Relaxed structures: Pnma NiSi(001) on Cmc21 Bi2GeO5(110)

5 cells of NiSi(001) on 2 of Bi2GeO5(110), with [100] along [001]; the film is strained by +4.8% and −0.2% in the plane and −2.1% along its normal. The learned potential PET-MAD placed the film on the substrate, for up to three pairs of terminations. DFT then relaxed up to 6 Å on each side of the interface, with the rest of the substrate held and the rest of the film rigid, and the same atoms of each slab alone.

The interface (32 Bi, 16 Ge, 50 Ni, 80 O and 50 Si atoms), relaxed in r2SCAN+rVV10:
228
Lattice="5.356 0 0 0 16.603 0 0 0 48" pbc="T T F"
Bi 4.975 4.072 7.079
Bi 4.975 12.374 7.079
O 3.476 5.552 7.453
O 3.476 13.853 7.453
O 3.787 2.497 7.662
O 3.787 10.798 7.662
O 0.701 3.326 8.69
O 0.701 11.627 8.69
Ge 2.99 6.582 8.766
O 3.189 8.277 8.761
Ge 2.99 14.884 8.766
O 3.189 16.578 8.761
Bi 5.094 1.25 8.883
Bi 5.094 9.552 8.883
O 1.252 6.256 9.072
O 1.252 14.557 9.072
Bi 2.475 3.513 10.155
O 3.907 5.916 10.165
Bi 2.475 11.814 10.155
O 3.907 14.217 10.165
Ge 0.277 6.038 10.563
Ge 0.277 14.339 10.563
O 4.147 1.88 10.681
O 4.147 10.181 10.681
O 1.452 1.786 10.879
O 1.452 10.088 10.879
O 0.794 4.546 11.256
O 0.794 12.848 11.256
O 0.457 7.396 11.614
O 0.457 15.698 11.614
Bi 2.665 0.076 11.747
Bi 2.665 8.377 11.747
Bi 5.35 2.529 12.425
Bi 5.35 10.83 12.425
O 3.13 3.69 12.459
O 3.13 11.991 12.459
O 4.139 0.833 13.317
O 4.139 9.135 13.317
O 1.461 0.799 13.416
O 1.461 9.1 13.416
O 3.13 6.559 13.463
O 3.13 14.861 13.463
Ge 2.844 4.867 13.696
Ge 2.844 13.168 13.696
Bi 0.017 7.514 14.104
Bi 0.017 15.815 14.104
O 1.132 4.69 14.201
O 1.132 12.992 14.201
O 3.81 4.366 15.129
O 3.81 12.667 15.129
Bi 2.695 1.542 15.226
Bi 2.695 9.843 15.226
Ge 0.166 4.189 15.635
Ge 0.166 12.49 15.635
O 0.452 2.497 15.868
O 4.139 8.257 15.915
O 0.452 10.798 15.868
O 4.139 16.558 15.915
O 1.461 8.222 16.014
O 1.461 16.524 16.014
O 0.452 5.366 16.872
O 0.452 13.668 16.872
Bi 2.695 6.513 16.966
Bi 2.695 14.814 16.966
Bi 0.017 0.732 17.541
Bi 0.017 9.034 17.541
O 3.13 1.878 17.635
O 3.13 10.18 17.635
O 4.139 7.324 18.493
O 4.139 15.625 18.493
O 3.13 4.748 18.639
O 1.461 7.289 18.592
O 3.13 13.049 18.639
O 1.461 15.591 18.592
Ge 2.844 3.056 18.872
Ge 2.844 11.357 18.872
Bi 0.017 5.703 19.28
Bi 0.017 14.004 19.28
O 1.132 2.879 19.377
O 1.132 11.181 19.377
O 3.81 2.554 20.305
O 3.81 10.856 20.305
Bi 2.695 8.032 20.402
Bi 2.695 16.334 20.402
Ge 0.166 2.378 20.811
Ge 0.166 10.679 20.811
O 0.452 0.685 21.044
O 0.452 8.987 21.044
O 4.139 6.446 21.091
O 4.139 14.747 21.091
O 1.461 6.411 21.189
O 1.461 14.713 21.189
O 0.282 3.606 22.037
Bi 2.974 4.742 22.056
O 0.462 11.781 22.105
Bi 2.68 13.049 22.171
O 3.089 0.073 22.808
Bi 0.235 7.212 22.767
Bi 0.017 15.422 22.763
O 2.578 8.203 23.008
O 3.273 11.107 23.481
O 1.586 5.515 23.604
O 4.223 5.423 23.731
O 1.383 13.718 23.737
O 4.078 13.812 23.673
O 2.504 2.81 23.765
Ge 2.64 1.105 24.087
Ge 2.749 9.588 24.05
Bi 5.318 12.226 24.342
Bi 0.531 3.806 24.383
O 0.987 0.646 24.663
O 1.213 9.882 24.932
O 3.847 9.042 25.337
Bi 2.854 6.303 25.352
O 0.673 7.172 25.424
O 3.647 0.803 25.538
Ge 0.161 8.759 25.798
O 1.93 4.538 25.965
Ge 5.303 0.663 26.066
O 0.925 12.887 26.66
Bi 2.595 14.226 26.843
O 0.555 2.014 27.016
O 5.332 15.78 27.004
O 3.891 12.429 27.099
O 4.476 5.234 27.177
Bi 3.152 3.397 27.413
O 0.018 9.166 27.477
Si 5.271 12.736 27.966
Bi 2.533 10.554 28.369
Si 5.295 5.395 28.608
Si 0.577 2.233 28.719
Si 0.159 15.69 28.707
Si 0.278 8.771 29.063
Ni 1.903 14.326 29.337
Ni 1.705 4.072 29.362
Ni 1.645 6.852 29.425
Ni 1.833 0.419 29.5
Ni 4.689 13.926 29.841
Ni 4.649 0.837 29.949
Ni 0.889 12.028 29.896
Ni 4.586 3.644 29.979
Ni 4.567 7.066 30.046
Ni 4.405 10.329 30.186
Si 3.06 12.41 30.403
Si 3.269 15.62 30.429
Si 2.832 2.231 30.522
Si 3.023 5.435 30.529
Si 2.858 8.577 30.47
Si 0.995 13.889 31.446
Si 0.956 3.825 31.512
Si 0.851 10.397 31.513
Si 0.935 0.598 31.57
Si 0.912 7.101 31.58
Ni 4.671 12.204 31.992
Ni 4.745 15.511 32.047
Ni 4.635 2.207 32.081
Ni 4.661 5.412 32.057
Ni 4.62 8.735 32.073
Ni 1.986 12.128 32.606
Ni 2.009 2.206 32.749
Ni 1.994 8.837 32.654
Ni 2.008 15.496 32.731
Ni 2.005 5.473 32.753
Si 3.692 0.522 33.306
Si 3.685 3.829 33.343
Si 3.683 7.107 33.304
Si 3.714 10.5 33.251
Si 3.684 13.833 33.274
Si 0.253 2.182 34.197
Si 0.253 5.503 34.197
Si 0.253 8.823 34.197
Si 0.253 12.144 34.197
Si 0.253 15.465 34.197
Ni 1.947 0.522 34.755
Ni 1.947 3.842 34.755
Ni 1.947 7.163 34.755
Ni 1.947 10.484 34.755
Ni 1.947 13.804 34.755
Ni 4.626 0.521 35.458
Ni 4.626 3.841 35.458
Ni 4.626 7.162 35.458
Ni 4.626 10.483 35.458
Ni 4.626 13.803 35.458
Si 2.93 2.182 36.016
Si 2.93 5.503 36.016
Si 2.93 8.823 36.016
Si 2.93 12.144 36.016
Si 2.93 15.464 36.016
Si 1.015 0.524 36.91
Si 1.015 3.844 36.91
Si 1.015 7.165 36.91
Si 1.015 10.485 36.91
Si 1.015 13.806 36.91
Ni 4.688 2.183 37.48
Ni 4.688 5.504 37.48
Ni 4.688 8.824 37.48
Ni 4.688 12.145 37.48
Ni 4.688 15.466 37.48
Ni 1.975 2.184 38.165
Ni 1.975 5.504 38.165
Ni 1.975 8.825 38.165
Ni 1.975 12.145 38.165
Ni 1.975 15.466 38.165
Si 3.643 0.523 38.667
Si 3.643 3.844 38.667
Si 3.643 7.165 38.667
Si 3.643 10.485 38.667
Si 3.643 13.806 38.667
Si 0.233 2.185 39.687
Si 0.233 5.505 39.687
Si 0.233 8.826 39.687
Si 0.233 12.146 39.687
Si 0.233 15.467 39.687
Ni 1.878 0.525 40.137
Ni 1.878 3.845 40.137
Ni 1.878 7.166 40.137
Ni 1.878 10.486 40.137
Ni 1.878 13.807 40.137
Ni 4.491 0.525 40.807
Ni 4.491 3.845 40.807
Ni 4.491 7.166 40.807
Ni 4.491 10.487 40.807
Ni 4.491 13.807 40.807
Si 2.977 2.184 41.151
Si 2.977 5.505 41.151
Si 2.977 8.825 41.151
Si 2.977 12.146 41.151
Si 2.977 15.466 41.151

The strained slab of Pnma NiSi(001) alone (50 Ni and 50 Si atoms), relaxed in r2SCAN+rVV10:
100
Lattice="5.356 0 0 0 16.603 0 0 0 25.6" pbc="T T F"
Si 0.64 5.547 6.583
Si 0.64 11.958 6.582
Si 5.272 8.752 6.831
Si 0.067 2.212 7.17
Ni 1.743 3.71 7.186
Ni 1.689 7.417 7.245
Ni 1.689 10.087 7.245
Ni 1.743 13.795 7.186
Si 0.066 15.292 7.169
Ni 1.678 0.45 7.304
Ni 4.531 4.17 7.701
Ni 4.531 13.334 7.701
Ni 4.541 6.846 7.766
Ni 4.541 10.659 7.766
Ni 4.454 0.451 7.941
Si 2.927 2.157 8.242
Si 3.178 8.752 8.17
Si 2.928 15.346 8.242
Si 2.723 5.526 8.261
Si 2.723 11.979 8.261
Si 0.891 3.853 9.285
Si 0.871 7.056 9.329
Si 0.871 10.449 9.329
Si 0.891 13.652 9.285
Si 0.879 0.451 9.406
Ni 4.629 2.199 9.783
Ni 4.658 8.752 9.818
Ni 4.629 15.305 9.783
Ni 4.561 5.437 9.863
Ni 4.561 12.068 9.863
Ni 1.955 2.159 10.494
Ni 1.96 5.443 10.524
Ni 1.939 8.752 10.495
Ni 1.96 12.061 10.524
Ni 1.955 15.346 10.494
Si 3.652 0.451 11.041
Si 3.636 3.78 11.113
Si 3.631 7.115 11.095
Si 3.631 10.39 11.095
Si 3.636 13.724 11.113
Si 0.202 2.111 11.99
Si 0.202 5.432 11.99
Si 0.202 8.752 11.99
Si 0.202 12.073 11.99
Si 0.202 15.393 11.99
Ni 1.896 0.451 12.548
Ni 1.896 3.771 12.548
Ni 1.896 7.092 12.548
Ni 1.896 10.413 12.548
Ni 1.896 13.733 12.548
Ni 4.575 0.45 13.251
Ni 4.575 3.77 13.251
Ni 4.575 7.091 13.251
Ni 4.575 10.412 13.251
Ni 4.575 13.732 13.251
Si 2.879 2.111 13.809
Si 2.879 5.432 13.809
Si 2.879 8.752 13.809
Si 2.879 12.073 13.809
Si 2.879 15.393 13.809
Si 0.964 0.453 14.703
Si 0.964 3.773 14.703
Si 0.964 7.094 14.703
Si 0.964 10.414 14.703
Si 0.964 13.735 14.703
Ni 4.636 2.112 15.272
Ni 4.636 5.433 15.272
Ni 4.636 8.753 15.272
Ni 4.636 12.074 15.272
Ni 4.636 15.395 15.272
Ni 1.924 2.113 15.957
Ni 1.924 5.433 15.957
Ni 1.924 8.754 15.957
Ni 1.924 12.074 15.957
Ni 1.924 15.395 15.957
Si 3.592 0.452 16.46
Si 3.592 3.773 16.46
Si 3.592 7.093 16.46
Si 3.592 10.414 16.46
Si 3.592 13.735 16.46
Si 0.182 2.114 17.48
Si 0.182 5.434 17.48
Si 0.182 8.755 17.48
Si 0.182 12.075 17.48
Si 0.182 15.396 17.48
Ni 1.827 0.454 17.929
Ni 1.827 3.774 17.929
Ni 1.827 7.095 17.929
Ni 1.827 10.415 17.929
Ni 1.827 13.736 17.929
Ni 4.44 0.454 18.599
Ni 4.44 3.774 18.599
Ni 4.44 7.095 18.599
Ni 4.44 10.416 18.599
Ni 4.44 13.736 18.599
Si 2.925 2.113 18.944
Si 2.925 5.433 18.944
Si 2.925 8.754 18.944
Si 2.925 12.075 18.944
Si 2.925 15.395 18.944
